Relaxed surfaces of CsCu15Sn16 (P-3m1)

Miller indices refer to the conventional cell with roughly a = 4.1 Å, c = 43.5 Å. A slab's termination, or an adsorbate's site, needn't be the most stable one. Unless it was free, the lattice is the bulk crystal's, which may come from another functional.

A (10-13) slab (5 Cs, 75 Cu and 80 Sn atoms), relaxed in r2SCAN+rVV10 with the first 47 atoms held:
160
Lattice="4.1122 0 0 2.0561 44.7421 0 0 0 36.6937" pbc="T T F"
Sn 4.112 28.454 15.864
Cu 2.056 4.002 15.964
Cu 4.112 19.395 16.082
Cu 2.056 34.787 16.199
Sn 4.112 10.336 16.299
Sn 2.056 25.733 16.418
Cu 2.056 6.423 16.559
Cu 4.112 21.818 16.677
Sn 4.112 2.382 16.788
Cu 2.056 37.233 16.801
Sn 2.056 17.901 16.937
Sn 4.112 33.303 17.057
Cu 2.056 8.846 17.155
Cu 4.112 24.242 17.273
Sn 4.112 44.577 17.384
Sn 4.112 15.189 17.492
Sn 2.056 30.601 17.615
Cu 2.056 11.271 17.751
Cs 2.056 41.341 17.811
Cu 4.112 26.668 17.87
Sn 4.112 7.338 18.007
Sn 2.056 22.75 18.129
Sn 4.112 38.104 18.237
Cu 2.056 13.697 18.348
Cu 4.112 29.093 18.466
Sn 2.056 4.636 18.565
Sn 4.112 20.038 18.685
Cu 4.112 0.706 18.821
Sn 2.056 35.557 18.833
Cu 2.056 16.121 18.944
Cu 4.112 31.517 19.062
Sn 4.112 12.206 19.204
Sn 2.056 27.603 19.322
Cu 4.112 3.152 19.422
Cu 2.056 18.544 19.54
Cu 4.112 33.937 19.657
Sn 2.056 9.485 19.757
Sn 4.112 24.882 19.876
Cu 4.112 5.572 20.017
Cu 2.056 20.968 20.136
Sn 2.056 1.531 20.246
Cu 4.112 36.383 20.259
Sn 4.112 17.05 20.395
Sn 2.056 32.452 20.515
Cu 4.112 7.996 20.613
Cu 2.056 23.392 20.732
Sn 2.056 43.727 20.842
Sn 4.113 7.258 8.337
Cu 2.057 5.764 9.167
Sn 4.113 4.151 9.402
Sn 4.113 12.138 9.502
Cu 2.057 8.217 9.672
Cs 2.059 42.696 10.137
Cu 2.057 10.657 10.258
Sn 4.113 16.902 10.707
Sn 2.056 32.181 10.835
Cu 2.057 13.023 10.903
Cu 2.057 3.862 10.955
Sn 4.113 9.211 10.956
Sn 2.058 1.04 11.107
Cu 2.057 15.44 11.486
Cu 4.114 2.581 11.71
Sn 2.056 6.468 11.667
Cu 4.112 30.697 11.681
Sn 4.117 39.597 11.698
Sn 4.112 21.731 11.905
Sn 2.057 37.257 11.912
Cu 2.056 17.827 12.084
Sn 4.113 13.98 12.199
Cu 4.112 33.12 12.201
Cu 4.113 4.918 12.398
Sn 2.056 29.272 12.421
Cu 2.056 20.255 12.687
Cu 4.112 35.55 12.783
Sn 2.057 11.221 12.879
Sn 4.112 26.542 12.951
Cu 4.113 7.335 13.102
Cu 2.056 22.657 13.27
Sn 4.112 18.79 13.379
Sn 2.057 3.294 13.455
Sn 2.056 34.089 13.48
Cu 4.112 37.871 13.514
Sn 4.113 0.676 13.618
Cu 4.113 9.719 13.656
Cu 2.056 25.074 13.852
Sn 2.057 16.05 14.085
Sn 4.112 31.366 14.215
Cu 4.113 12.159 14.294
Cs 4.113 42.364 14.309
Cu 2.056 27.509 14.411
Sn 2.057 8.249 14.582
Sn 4.112 23.592 14.59
Sn 2.056 39.035 14.586
Cu 4.113 14.548 14.882
Sn 4.112 5.502 15.066
Cu 2.056 29.926 15.051
Cu 2.056 1.501 15.313
Sn 2.056 20.893 15.276
Cu 4.113 17.001 15.486
Sn 4.112 36.307 15.5
Cu 2.056 32.376 15.622
Sn 2.057 13.058 15.761
Sn 2.056 14.335 20.934
Sn 4.112 29.714 21.05
Cu 4.112 10.392 21.206
Cu 2.056 25.802 21.335
Sn 2.056 6.483 21.422
Cs 4.11 40.431 21.457
Sn 4.112 21.907 21.601
Cu 4.112 12.854 21.813
Sn 2.056 37.295 21.934
Cu 2.056 28.232 21.972
Sn 4.112 3.782 22.118
Sn 2.056 19.17 22.119
Sn 4.112 34.666 22.156
Cu 4.112 44.6 22.189
Cu 4.112 15.241 22.399
Cu 2.056 30.648 22.508
Sn 2.056 11.351 22.602
Sn 4.112 26.703 22.772
Cu 2.056 2.297 22.878
Cu 4.112 17.689 23.008
Cu 2.056 33.075 23.191
Sn 4.112 8.604 23.317
Cu 2.056 4.737 23.431
Sn 2.056 24.073 23.384
Cu 4.113 20.073 23.585
Sn 4.112 0.6 23.72
Sn 2.056 16.191 23.799
Sn 4.113 31.534 23.931
Cu 2.056 35.414 23.895
Cu 2.056 7.143 24.011
Cu 4.112 22.544 24.182
Sn 4.111 43.156 24.278
Sn 4.112 36.981 24.43
Sn 4.112 13.439 24.504
Cu 2.056 9.586 24.603
Sn 2.056 28.873 24.641
Cu 4.112 34.137 24.656
Sn 4.112 5.638 24.798
Cu 4.112 24.963 24.853
Sn 2.056 21.045 24.991
Cu 2.056 11.98 25.198
Cu 4.112 27.391 25.349
Sn 4.112 18.254 25.692
Cs 2.055 39.975 25.717
Cu 2.056 14.409 25.792
Sn 4.112 10.512 25.978
Cu 4.112 29.81 25.955
Sn 2.056 33.874 26.207
Sn 2.055 26.094 26.327
Cu 2.056 16.797 26.398
Cu 4.112 32.257 26.438
Sn 4.113 23.029 26.797
Cu 2.056 19.229 26.967
Sn 4.112 15.33 27.175
Sn 2.056 30.77 27.289
Cu 2.056 21.606 27.595
Cu 2.057 24.078 27.841
Sn 4.112 20.133 28.359

A (01-11) slab (3 Cs, 45 Cu and 48 Sn atoms), relaxed in r2SCAN+rVV10 with the first 39 atoms held:
96
Lattice="4.1122 0 0 -2.0561 43.5935 0 0 0 28.5166" pbc="T T F"
Cu 2.056 4.506 12.138
Sn 2.056 33.346 12.156
Sn 0 15.825 12.401
Cs 2.056 0.291 12.484
Sn 2.056 28.35 12.566
Sn 0 10.829 12.811
Cu 0 39.669 12.829
Sn 2.056 23.379 12.973
Cu 0 37.158 13.035
Sn 0 5.742 13.228
Cu 0 34.674 13.239
Sn 2.056 18.402 13.381
Cu 0 32.187 13.442
Cu 0 29.699 13.646
Sn 2.056 13.42 13.79
Cu 0 27.208 13.851
Sn 2.056 40.95 13.915
Cu 0 24.721 14.054
Sn 2.056 8.444 14.198
Cu 0 22.233 14.258
Sn 2.056 36.023 14.319
Cu 0 19.746 14.462
Sn 2.056 3.516 14.601
Cu 0 17.258 14.666
Sn 2.056 31.046 14.727
Cu 0 14.768 14.87
Cu 0 12.28 15.074
Sn 2.056 26.065 15.135
Cu 0 9.792 15.278
Sn 0 38.725 15.289
Cu 0 7.308 15.482
Sn 2.056 21.088 15.543
Cu 0 4.797 15.687
Sn 0 33.637 15.706
Cs 0 0.582 16.033
Sn 2.056 16.116 15.951
Sn 0 28.641 16.115
Sn 2.056 11.12 16.36
Cu 2.056 39.96 16.379
Cs 2.056 43.139 8.348
Sn 0 38.144 8.371
Sn 0 33.096 8.747
Sn 0 28.101 9.164
Cu 2.056 39.379 9.382
Cu 2.056 36.883 9.517
Sn 0 23.115 9.573
Cu 2.056 34.377 9.732
Cu 2.056 31.91 9.932
Sn 0 18.12 10.003
Cu 2.056 29.412 10.142
Cu 2.056 26.932 10.332
Sn 0 40.683 10.339
Sn 0 13.151 10.434
Cu 2.056 24.43 10.549
Sn 0 35.738 10.644
Cu 2.056 21.949 10.741
Sn 0 8.15 10.862
Cu 2.056 19.442 10.955
Sn 0 30.739 11.079
Cu 2.056 16.956 11.176
Sn 0 3.268 11.262
Cu 2.056 14.479 11.386
Sn 0 25.77 11.486
Cu 2.056 11.98 11.588
Cu 2.056 9.509 11.789
Sn 2.056 38.393 11.799
Sn 0 20.79 11.886
Cu 2.056 7.009 12.03
Cu 2.056 37.456 16.484
Sn 0 23.679 16.627
Sn 2.056 6.065 16.714
Cu 2.056 34.955 16.719
Cu 2.056 32.485 16.931
Sn 0 18.702 17.03
Cu 2.056 29.987 17.129
Sn 0 41.233 17.073
Cu 2.056 27.511 17.342
Sn 0 13.736 17.439
Cu 2.056 25.027 17.565
Sn 0 36.306 17.651
Cu 2.056 22.521 17.774
Sn 0 8.78 17.863
Cu 2.056 20.041 17.969
Sn 0 31.308 18.085
Sn 0 3.833 18.219
Cu 2.056 17.543 18.184
Cu 2.056 15.073 18.376
Sn 0 26.354 18.517
Cu 2.056 12.584 18.583
Cu 2.056 10.129 18.796
Sn 0 21.359 18.944
Cu 2.056 7.629 18.974
Cu 2.056 5.154 19.151
Sn 0 16.376 19.359
Sn 0 11.408 19.776
Sn 0 6.426 20.135
